Relaxed structures from a DFT study of interstitial H near the interface of pseudomorphic Si0.75Ge0.25 on Si(001)

They can include metastable forms and reference structures, such as a clean host or a free molecule. Learned potentials proposed many of the starting structures, and made any amorphous part.

A periodic cell (Ge30HSi210, net moment 1 μB), relaxed in r2SCAN:
241
Lattice="12.174 0 0 0 12.174 0 0 0 32.9198" pbc="T T T"
Si 7.914 0.599 0.69
Si 11.563 1.854 0.695
Si 3.037 3.033 0.713
Si 6.68 4.287 0.692
Ge 10.343 5.475 0.717
Si 1.829 6.685 0.711
Si 5.469 7.926 0.708
Ge 9.121 9.135 0.716
Ge 0.628 10.31 0.693
Si 4.269 11.566 0.717
Ge 0.013 0.026 2.09
Si 3.659 1.216 2.082
Ge 7.309 2.444 2.085
Si 10.968 3.633 2.107
Si 2.407 4.851 2.063
Si 6.105 6.108 2.057
Si 9.75 7.309 2.121
Si 1.23 8.481 2.11
Si 4.857 9.739 2.089
Si 8.473 10.978 2.09
Ge 4.249 5.496 3.44
Si 7.911 6.709 3.439
Si 1.863 0.609 3.469
Si 5.47 1.797 3.463
Si 9.162 3.029 3.478
Si 0.603 4.274 3.461
Si 11.58 7.894 3.477
Si 3.04 9.135 3.467
Si 6.671 10.352 3.462
Ge 10.307 11.567 3.498
Si 6.089 0.002 4.84
Si 3.613 7.318 4.842
Si 7.295 8.516 4.792
Si 10.973 9.709 4.83
Si 2.466 10.973 4.826
Si 9.72 1.242 4.894
Ge 1.211 2.434 4.869
Ge 4.87 3.625 4.877
Ge 8.532 4.877 4.854
Si 0.004 6.076 4.857
Si 7.888 0.637 6.224
Si 1.823 6.68 6.224
Ge 5.48 7.882 6.206
Ge 9.135 9.079 6.202
Ge 0.62 10.364 6.223
Si 4.262 11.612 6.201
Si 11.536 1.825 6.269
Si 3.032 3.047 6.283
Si 6.707 4.251 6.263
Si 10.382 5.463 6.252
Si 0.001 0.026 7.639
Si 3.658 1.221 7.618
Si 7.304 2.437 7.621
Si 10.958 3.648 7.638
Si 2.43 4.875 7.623
Si 6.08 6.051 7.625
Si 9.721 7.248 7.617
Si 1.21 8.495 7.582
Ge 4.883 9.783 7.6
Ge 8.539 10.972 7.615
Si 1.835 0.624 8.986
Si 5.477 1.849 8.98
Si 9.126 3.028 8.997
Si 0.614 4.263 8.998
Si 4.262 5.442 8.989
Si 7.905 6.647 8.975
Ge 11.554 7.914 8.998
Ge 3.008 9.137 8.999
Si 6.71 10.35 9.002
Si 10.378 11.574 9.02
Ge 6.118 0.022 10.376
Si 9.732 1.208 10.367
Si 1.255 2.447 10.353
Si 4.867 3.64 10.38
Si 8.487 4.841 10.354
Si 0.024 6.074 10.377
Ge 3.662 7.264 10.409
Ge 7.314 8.499 10.378
Si 10.957 9.762 10.405
Si 2.379 10.979 10.37
Ge 11.594 1.792 11.738
Ge 10.322 5.508 11.73
Si 7.951 0.622 11.787
Si 3.043 3.05 11.754
Si 6.688 4.253 11.75
Si 1.804 6.673 11.784
Si 5.502 7.863 11.799
Si 9.141 9.162 11.77
Si 0.61 10.338 11.767
Ge 4.222 11.568 11.757
Si 3.606 1.23 13.137
Si 7.321 2.449 13.123
Si 2.44 4.864 13.136
Si 9.704 7.342 13.128
Si 1.244 8.521 13.124
Ge 10.961 3.655 13.164
Si 6.1 6.05 13.166
Ge 4.882 9.705 13.182
Si 8.529 10.964 13.153
Si 0.01 12.132 13.159
Si 1.827 0.568 14.515
Ge 5.475 1.803 14.512
Si 9.105 3.054 14.525
Si 0.646 4.256 14.516
Si 4.252 5.46 14.52
Si 7.926 6.694 14.52
Ge 11.557 7.944 14.505
Si 10.354 11.548 14.515
Si 3.026 9.096 14.554
Si 6.734 10.342 14.553
Ge 9.719 1.211 15.906
Ge 1.219 2.413 15.911
Si 4.828 3.639 15.895
Si 8.574 4.883 15.883
Ge 0.03 6.074 15.922
Si 3.669 7.283 15.91
Si 7.317 8.507 15.908
Si 10.948 9.766 15.921
Si 2.432 10.937 15.899
Si 6.084 12.139 15.92
H 6.237 5.633 16.204
Si 6.66 4.389 17.192
Si 7.873 0.606 17.297
Si 11.551 1.827 17.311
Si 3.055 3.043 17.304
Si 10.349 5.469 17.299
Si 1.868 6.706 17.304
Si 5.485 7.92 17.281
Si 9.129 9.136 17.276
Si 0.607 10.357 17.274
Si 4.247 11.56 17.27
Si 3.654 1.212 18.645
Si 7.29 2.459 18.627
Si 9.739 7.311 18.642
Si 1.222 8.533 18.643
Si 4.863 9.747 18.637
Si 8.511 10.957 18.649
Si 12.172 -0.001 18.651
Si 10.953 3.654 18.662
Si 2.444 4.872 18.66
Si 6.079 6.125 18.693
Si 1.826 0.612 20.008
Si 5.477 1.841 20
Si 9.114 3.053 20.002
Si 0.611 4.266 20.013
Si 4.257 5.484 20.033
Si 7.922 6.711 20.024
Si 11.568 7.917 20.001
Si 3.043 9.141 20.007
Si 6.686 10.352 20.006
Si 10.341 11.566 20.005
Si 6.089 0.011 21.362
Si 9.729 1.222 21.362
Si 1.217 2.438 21.369
Si 4.867 3.654 21.378
Si 8.52 4.875 21.373
Si 0 6.094 21.369
Si 3.645 7.317 21.377
Si 7.301 8.535 21.378
Si 10.954 9.742 21.366
Si 2.434 10.963 21.371
Si 7.911 0.613 22.729
Si 11.559 1.832 22.724
Si 3.039 3.047 22.734
Si 6.695 4.265 22.733
Si 10.349 5.482 22.73
Si 1.82 6.705 22.734
Si 5.475 7.92 22.733
Si 9.13 9.139 22.733
Si 0.605 10.354 22.728
Si 4.261 11.576 22.726
Si 12.168 0.007 24.088
Si 3.65 1.222 24.092
Si 7.304 2.438 24.091
Si 10.956 3.656 24.091
Si 2.431 4.876 24.091
Si 6.084 6.092 24.092
Si 9.737 7.309 24.09
Si 1.211 8.53 24.093
Si 4.869 9.749 24.089
Si 8.521 10.964 24.094
Si 1.821 0.615 25.45
Si 3.041 9.139 25.448
Si 5.477 1.83 25.45
Si 9.13 3.046 25.451
Si 0.607 4.266 25.452
Si 4.258 5.482 25.45
Si 7.912 6.698 25.451
Si 11.561 7.918 25.453
Si 6.694 10.353 25.451
Si 10.347 11.573 25.454
Si 6.083 0.004 26.812
Si 9.738 1.224 26.817
Si 1.216 2.441 26.813
Si 4.868 3.655 26.81
Si 8.518 4.87 26.812
Si 12.17 6.091 26.814
Si 3.649 7.311 26.806
Si 7.304 8.525 26.81
Si 10.954 9.745 26.814
Si 2.432 10.964 26.81
Si 7.908 0.612 28.173
Si 11.566 1.833 28.176
Si 3.044 3.048 28.172
Si 6.691 4.261 28.173
Si 10.343 5.478 28.172
Si 1.826 6.702 28.169
Si 5.477 7.914 28.166
Si 9.128 9.136 28.174
Si 0.609 10.352 28.171
Si 4.257 11.57 28.173
Si 0.004 0.004 29.532
Si 3.651 1.224 29.536
Si 7.297 2.435 29.536
Si 10.955 3.657 29.541
Si 2.436 4.876 29.53
Si 6.078 6.087 29.53
Si 9.732 7.304 29.529
Si 1.219 8.527 29.532
Si 4.87 9.738 29.525
Si 8.519 10.962 29.535
Si 1.827 0.611 30.897
Si 5.473 1.829 30.904
Si 9.123 3.041 30.895
Si 0.615 4.267 30.894
Si 4.255 5.482 30.9
Si 7.902 6.698 30.886
Si 11.562 7.91 30.881
Si 3.052 9.127 30.891
Si 6.69 10.351 30.891
Si 10.35 11.575 30.889
Si 8.495 4.868 32.241
Si 0.018 6.099 32.249
Si 7.275 8.517 32.245
Si 10.953 9.737 32.224
Si 2.472 10.962 32.243
Si 9.741 1.22 32.262
Si 1.219 2.439 32.257
Si 4.856 3.655 32.266
Si 3.649 7.306 32.268
Si 6.085 12.172 32.261

A periodic cell (Ge30HSi210, net moment 1 μB), relaxed in r2SCAN:
241
Lattice="12.174 0 0 0 12.174 0 0 0 32.9198" pbc="T T T"
Si 7.914 0.6 0.689
Si 11.562 1.855 0.694
Si 3.037 3.033 0.711
Si 6.679 4.287 0.691
Ge 10.343 5.476 0.716
Si 1.829 6.686 0.71
Si 5.469 7.926 0.707
Ge 9.121 9.136 0.715
Ge 0.628 10.31 0.692
Si 4.268 11.566 0.716
Ge 0.013 0.027 2.089
Si 3.659 1.217 2.081
Ge 7.31 2.445 2.084
Si 10.969 3.635 2.106
Si 2.407 4.851 2.062
Si 6.106 6.109 2.057
Si 9.751 7.31 2.12
Si 1.231 8.482 2.109
Si 4.858 9.739 2.088
Si 8.473 10.98 2.088
Ge 4.25 5.497 3.439
Si 7.912 6.711 3.438
Si 1.864 0.612 3.467
Si 5.47 1.799 3.462
Si 9.163 3.031 3.477
Si 0.604 4.277 3.46
Si 11.582 7.896 3.477
Si 3.041 9.137 3.466
Si 6.672 10.353 3.462
Ge 10.307 11.57 3.497
Si 6.09 0.004 4.839
Si 3.613 7.319 4.84
Si 7.297 8.517 4.792
Si 10.974 9.712 4.828
Si 2.468 10.976 4.824
Si 9.722 1.246 4.893
Ge 1.212 2.437 4.868
Ge 4.871 3.628 4.877
Ge 8.534 4.88 4.854
Si 0.007 6.079 4.857
Si 7.89 0.642 6.222
Si 1.825 6.684 6.226
Ge 5.481 7.883 6.203
Ge 9.137 9.082 6.202
Ge 0.621 10.369 6.22
Si 4.264 11.616 6.2
Si 11.538 1.829 6.268
Si 3.032 3.051 6.282
Si 6.709 4.254 6.263
Si 10.384 5.467 6.252
Si 0.005 0.03 7.638
Si 3.662 1.227 7.618
Si 7.306 2.441 7.62
Si 10.962 3.653 7.638
Si 2.433 4.879 7.624
Si 6.083 6.054 7.625
Si 9.725 7.251 7.619
Si 1.21 8.502 7.581
Ge 4.883 9.784 7.595
Ge 8.541 10.977 7.611
Si 1.84 0.63 8.986
Si 5.481 1.857 8.982
Si 9.13 3.033 8.995
Si 0.618 4.268 9.001
Si 4.266 5.446 8.99
Si 7.908 6.651 8.974
Ge 11.559 7.916 9.001
Ge 3.006 9.148 8.995
Si 6.711 10.353 8.993
Si 10.381 11.578 9.015
Ge 6.116 0.021 10.367
Si 9.735 1.211 10.361
Si 1.263 2.454 10.354
Si 4.877 3.649 10.388
Si 8.489 4.845 10.353
Si 0.03 6.077 10.385
Ge 3.657 7.273 10.4
Ge 7.314 8.506 10.372
Si 10.957 9.767 10.402
Si 2.382 10.989 10.373
Ge 11.6 1.789 11.731
Ge 10.323 5.509 11.732
Si 7.95 0.619 11.771
Si 3.052 3.057 11.76
Si 6.7 4.26 11.762
Si 1.815 6.674 11.792
Si 5.494 7.878 11.783
Si 9.141 9.166 11.766
Si 0.611 10.342 11.765
Ge 4.225 11.583 11.762
Si 7.34 2.441 13.118
Si 9.714 7.352 13.128
Si 1.246 8.526 13.122
Si 8.53 10.971 13.146
Si 3.622 1.247 13.151
Ge 10.988 3.657 13.159
Si 2.463 4.869 13.152
Si 6.104 6.08 13.155
Ge 4.881 9.714 13.177
Si 0.016 12.135 13.159
Si 1.833 0.576 14.515
Ge 5.488 1.843 14.53
Si 9.138 3.029 14.505
Si 0.661 4.259 14.52
Si 4.279 5.482 14.533
Si 7.912 6.759 14.503
Ge 11.562 7.946 14.505
Si 3.024 9.109 14.549
Si 6.728 10.37 14.545
Si 10.357 11.547 14.51
H 7.155 4.325 14.887
Si 8.397 4.854 15.819
Ge 9.726 1.203 15.916
Ge 1.223 2.414 15.916
Si 4.868 3.683 15.939
Ge 0.001 6.064 15.921
Si 3.649 7.294 15.904
Si 7.309 8.545 15.906
Si 10.945 9.767 15.92
Si 2.431 10.943 15.899
Si 6.079 12.158 15.92
Si 7.875 0.596 17.301
Si 11.556 1.823 17.315
Si 3.062 3.048 17.298
Si 6.665 4.27 17.335
Si 10.3 5.454 17.276
Si 1.85 6.697 17.303
Si 5.477 7.919 17.263
Si 9.127 9.136 17.278
Si 0.604 10.357 17.272
Si 4.249 11.556 17.27
Si 3.654 1.211 18.643
Si 9.723 7.298 18.63
Si 1.214 8.528 18.639
Si 4.862 9.736 18.637
Si 7.295 2.43 18.663
Si 10.933 3.651 18.651
Si 2.433 4.866 18.657
Si 6.074 6.111 18.663
Si 8.511 10.951 18.653
Si 12.171 12.168 18.655
Si 1.825 0.609 20.007
Si 5.468 1.82 20.017
Si 9.12 3.037 20.019
Si 0.596 4.266 20.004
Si 4.252 5.484 20.02
Si 7.908 6.705 20.013
Si 11.558 7.907 19.992
Si 3.038 9.134 20.005
Si 6.684 10.343 20.008
Si 10.34 11.561 20.009
Si 9.734 1.211 21.374
Si 1.209 2.436 21.364
Si 4.864 3.652 21.372
Si 8.512 4.871 21.369
Si 12.165 6.089 21.366
Si 3.64 7.31 21.373
Si 7.297 8.525 21.376
Si 10.948 9.731 21.363
Si 2.432 10.958 21.369
Si 6.081 12.168 21.373
Si 7.908 0.604 22.732
Si 11.561 1.825 22.73
Si 3.034 3.046 22.727
Si 6.69 4.26 22.732
Si 10.34 5.479 22.727
Si 1.815 6.699 22.731
Si 5.47 7.913 22.732
Si 9.125 9.131 22.732
Si 0.601 10.345 22.724
Si 4.255 11.564 22.733
Si 3.645 1.22 24.088
Si 7.3 2.433 24.09
Si 10.951 3.653 24.089
Si 2.426 4.871 24.089
Si 6.08 6.087 24.091
Si 9.733 7.303 24.091
Si 1.208 8.524 24.091
Si 4.864 9.739 24.093
Si 8.519 10.956 24.095
Si 12.169 12.172 24.088
Si 1.82 0.61 25.449
Si 5.472 1.826 25.448
Si 9.126 3.042 25.45
Si 4.254 5.478 25.449
Si 3.037 9.132 25.45
Si 0.602 4.263 25.451
Si 7.908 6.694 25.451
Si 11.558 7.914 25.452
Si 6.691 10.346 25.452
Si 10.345 11.567 25.454
Si 6.081 0 26.81
Si 9.736 1.22 26.815
Si 1.213 2.437 26.811
Si 4.864 3.651 26.808
Si 8.515 4.866 26.811
Si 12.168 6.088 26.813
Si 3.646 7.305 26.808
Si 7.302 8.52 26.811
Si 10.952 9.74 26.813
Si 2.431 10.96 26.81
Si 7.906 0.609 28.171
Si 11.563 1.83 28.175
Si 3.041 3.045 28.171
Si 6.688 4.258 28.172
Si 10.341 5.475 28.171
Si 1.823 6.698 28.17
Si 5.474 7.91 28.166
Si 9.126 9.133 28.173
Si 0.607 10.35 28.17
Si 4.255 11.567 28.173
Si 0.002 0.002 29.53
Si 3.649 1.221 29.535
Si 7.296 2.432 29.535
Si 10.953 3.654 29.54
Si 2.434 4.873 29.53
Si 6.076 6.084 29.529
Si 9.731 7.301 29.528
Si 1.218 8.525 29.531
Si 4.87 9.736 29.524
Si 8.518 10.96 29.534
Si 1.825 0.61 30.896
Si 5.472 1.827 30.903
Si 9.122 3.04 30.894
Si 0.613 4.266 30.893
Si 4.254 5.48 30.899
Si 7.9 6.697 30.885
Si 11.561 7.909 30.88
Si 3.051 9.126 30.891
Si 6.689 10.35 30.89
Si 10.349 11.574 30.888
Si 8.494 4.867 32.24
Si 0.018 6.098 32.248
Si 7.275 8.516 32.244
Si 10.952 9.736 32.223
Si 2.471 10.961 32.243
Si 9.741 1.219 32.261
Si 1.218 2.438 32.256
Si 4.856 3.654 32.265
Si 3.649 7.305 32.268
Si 6.085 12.172 32.26

A periodic cell (Ge30HSi210, net moment 1 μB), relaxed in r2SCAN:
241
Lattice="12.174 0 0 0 12.174 0 0 0 32.9198" pbc="T T T"
Si 7.913 0.598 0.688
Si 11.563 1.853 0.693
Si 3.037 3.031 0.711
Si 6.679 4.285 0.69
Ge 10.343 5.475 0.714
Si 1.829 6.683 0.71
Si 5.469 7.924 0.707
Ge 9.12 9.133 0.714
Ge 0.628 10.308 0.691
Si 4.267 11.564 0.714
Ge 0.011 0.025 2.086
Si 3.657 1.216 2.079
Ge 7.309 2.443 2.081
Si 10.969 3.634 2.103
Si 2.406 4.85 2.062
Si 6.104 6.108 2.055
Si 9.749 7.309 2.118
Si 1.229 8.48 2.107
Si 4.854 9.739 2.085
Si 8.471 10.978 2.086
Ge 4.247 5.5 3.438
Si 7.908 6.713 3.435
Si 1.86 0.613 3.464
Si 5.467 1.802 3.458
Si 9.161 3.035 3.471
Si 0.601 4.277 3.458
Si 11.578 7.897 3.473
Si 3.037 9.138 3.464
Si 6.666 10.358 3.456
Ge 10.304 11.571 3.492
Si 6.085 0.009 4.834
Ge 8.529 4.881 4.848
Si 3.609 7.322 4.839
Si 7.288 8.523 4.783
Si 10.969 9.714 4.823
Si 2.462 10.978 4.82
Si 9.72 1.25 4.884
Ge 1.208 2.437 4.865
Ge 4.867 3.63 4.873
Si 0.001 6.08 4.852
Si 7.886 0.654 6.211
Si 10.378 5.471 6.245
Si 1.817 6.689 6.221
Ge 5.476 7.892 6.2
Ge 9.125 9.092 6.191
Ge 0.614 10.375 6.216
Si 4.257 11.623 6.194
Si 11.531 1.831 6.264
Si 3.027 3.055 6.279
Si 6.704 4.26 6.257
Si 12.17 0.034 7.638
Si 3.653 1.231 7.615
Si 7.3 2.448 7.614
Si 10.953 3.656 7.631
Si 2.423 4.883 7.618
Si 6.076 6.061 7.618
Si 9.708 7.26 7.6
Si 1.202 8.508 7.575
Ge 4.879 9.796 7.59
Ge 8.54 10.994 7.597
Si 1.83 0.636 8.984
Si 5.473 1.863 8.973
Si 9.121 3.039 8.991
Si 0.606 4.274 8.992
Si 4.256 5.457 8.977
Si 7.899 6.659 8.966
Ge 11.533 7.935 8.976
Ge 3.001 9.157 8.987
Si 6.712 10.381 8.977
Si 10.37 11.586 9.017
Si 8.481 4.851 10.348
Si 12.168 6.096 10.346
Ge 7.321 8.535 10.341
Ge 6.116 0.04 10.37
Si 9.727 1.222 10.364
Si 1.248 2.46 10.352
Si 4.861 3.656 10.369
Ge 3.653 7.282 10.392
Si 10.946 9.771 10.401
Si 2.376 10.994 10.37
Ge 11.587 1.804 11.74
Si 3.045 3.063 11.748
Si 6.681 4.256 11.743
Ge 10.314 5.514 11.728
Si 1.77 6.707 11.741
Si 7.948 0.634 11.785
Si 5.504 7.918 11.751
Si 9.133 9.165 11.769
Si 0.6 10.353 11.76
Ge 4.221 11.595 11.757
Si 3.603 1.254 13.147
Si 7.326 2.462 13.128
Si 2.378 4.893 13.073
Si 6.131 6.117 13.088
Si 9.691 7.34 13.135
Si 1.23 8.536 13.115
Si 8.529 10.972 13.15
Ge 10.957 3.665 13.172
Ge 4.878 9.726 13.175
Si 0.005 12.143 13.158
Si 4.147 5.819 14.248
Si 1.819 0.589 14.514
Ge 5.502 1.753 14.513
Si 9.102 3.063 14.538
Si 0.645 4.27 14.524
Si 7.908 6.69 14.529
Ge 11.548 7.95 14.502
Si 3.004 9.15 14.539
Si 6.741 10.33 14.546
Si 10.354 11.553 14.516
H 4.545 4.574 15.235
Ge 9.725 1.212 15.914
Ge 1.232 2.425 15.913
Si 8.518 4.873 15.904
Ge 0.012 6.079 15.925
Si 3.634 7.365 15.91
Si 7.322 8.504 15.904
Si 10.946 9.768 15.922
Si 2.422 10.968 15.903
Si 6.101 12.105 15.933
Si 4.986 3.352 16.179
Si 7.891 0.579 17.311
Si 11.566 1.819 17.317
Si 10.328 5.455 17.295
Si 1.863 6.686 17.302
Si 5.491 7.901 17.263
Si 9.135 9.117 17.279
Si 0.608 10.35 17.277
Si 4.254 11.536 17.277
Si 3.041 2.984 17.374
Si 6.769 4.243 17.351
Si 9.743 7.293 18.645
Si 1.227 8.518 18.642
Si 4.87 9.715 18.641
Si 3.655 1.157 18.691
Si 7.336 2.403 18.69
Si 10.956 3.641 18.665
Si 2.454 4.861 18.667
Si 6.087 6.084 18.65
Si 8.522 10.931 18.658
Si 0.004 12.159 18.66
Si 1.823 0.571 20.041
Si 5.487 1.805 20.026
Si 9.155 3.014 20.047
Si 0.616 4.249 20.015
Si 4.276 5.465 20.024
Si 7.918 6.687 20.011
Si 11.574 7.897 20.003
Si 3.048 9.115 20.012
Si 6.693 10.327 20.011
Si 10.351 11.544 20.016
Si 9.758 1.188 21.394
Si 1.224 2.419 21.376
Si 4.878 3.634 21.381
Si 8.526 4.857 21.374
Si 0.007 6.075 21.373
Si 3.656 7.292 21.377
Si 7.306 8.507 21.377
Si 10.963 9.718 21.373
Si 2.438 10.926 21.393
Si 6.095 12.152 21.381
Si 7.921 0.587 22.741
Si 11.58 1.807 22.746
Si 3.048 3.03 22.736
Si 6.704 4.246 22.738
Si 10.353 5.466 22.732
Si 1.83 6.682 22.736
Si 5.481 7.899 22.738
Si 9.135 9.114 22.734
Si 0.609 10.323 22.744
Si 4.267 11.549 22.741
Si 3.657 1.204 24.096
Si 7.311 2.418 24.095
Si 10.961 3.639 24.095
Si 2.438 4.856 24.095
Si 6.09 6.073 24.096
Si 9.744 7.289 24.096
Si 1.218 8.502 24.104
Si 4.875 9.724 24.099
Si 8.53 10.939 24.101
Si 0.01 12.156 24.102
Si 1.833 0.597 25.459
Si 5.483 1.813 25.453
Si 9.135 3.03 25.456
Si 0.611 4.25 25.456
Si 4.264 5.465 25.454
Si 7.917 6.682 25.455
Si 11.566 7.898 25.461
Si 3.047 9.119 25.456
Si 6.7 10.333 25.458
Si 10.354 11.553 25.46
Si 9.743 1.207 26.819
Si 1.221 2.426 26.816
Si 4.872 3.639 26.812
Si 8.522 4.854 26.816
Si 0 6.073 26.82
Si 3.655 7.293 26.812
Si 7.31 8.508 26.816
Si 10.961 9.727 26.819
Si 2.441 10.946 26.817
Si 6.089 12.162 26.815
Si 7.912 0.6 28.175
Si 11.569 1.821 28.178
Si 3.048 3.036 28.174
Si 6.694 4.248 28.175
Si 10.346 5.464 28.176
Si 1.829 6.689 28.174
Si 5.481 7.9 28.17
Si 9.133 9.123 28.177
Si 0.614 10.34 28.174
Si 4.263 11.557 28.177
Si 3.654 1.213 29.537
Si 7.3 2.423 29.537
Si 10.957 3.644 29.543
Si 2.438 4.864 29.532
Si 6.081 6.075 29.532
Si 9.736 7.292 29.531
Si 1.223 8.516 29.534
Si 4.875 9.726 29.528
Si 8.523 10.951 29.536
Si 0.006 12.167 29.533
Si 1.829 0.604 30.896
Si 5.475 1.822 30.904
Si 9.124 3.034 30.896
Si 0.616 4.26 30.895
Si 4.257 5.474 30.901
Si 7.903 6.691 30.887
Si 11.565 7.903 30.881
Si 3.055 9.12 30.892
Si 6.693 10.344 30.892
Si 10.352 11.568 30.889
Si 8.496 4.862 32.241
Si 0.02 6.093 32.248
Si 7.276 8.51 32.245
Si 10.953 9.731 32.223
Si 2.472 10.956 32.242
Si 9.742 1.214 32.261
Si 1.22 2.433 32.256
Si 4.857 3.649 32.265
Si 3.65 7.3 32.269
Si 6.086 12.166 32.26
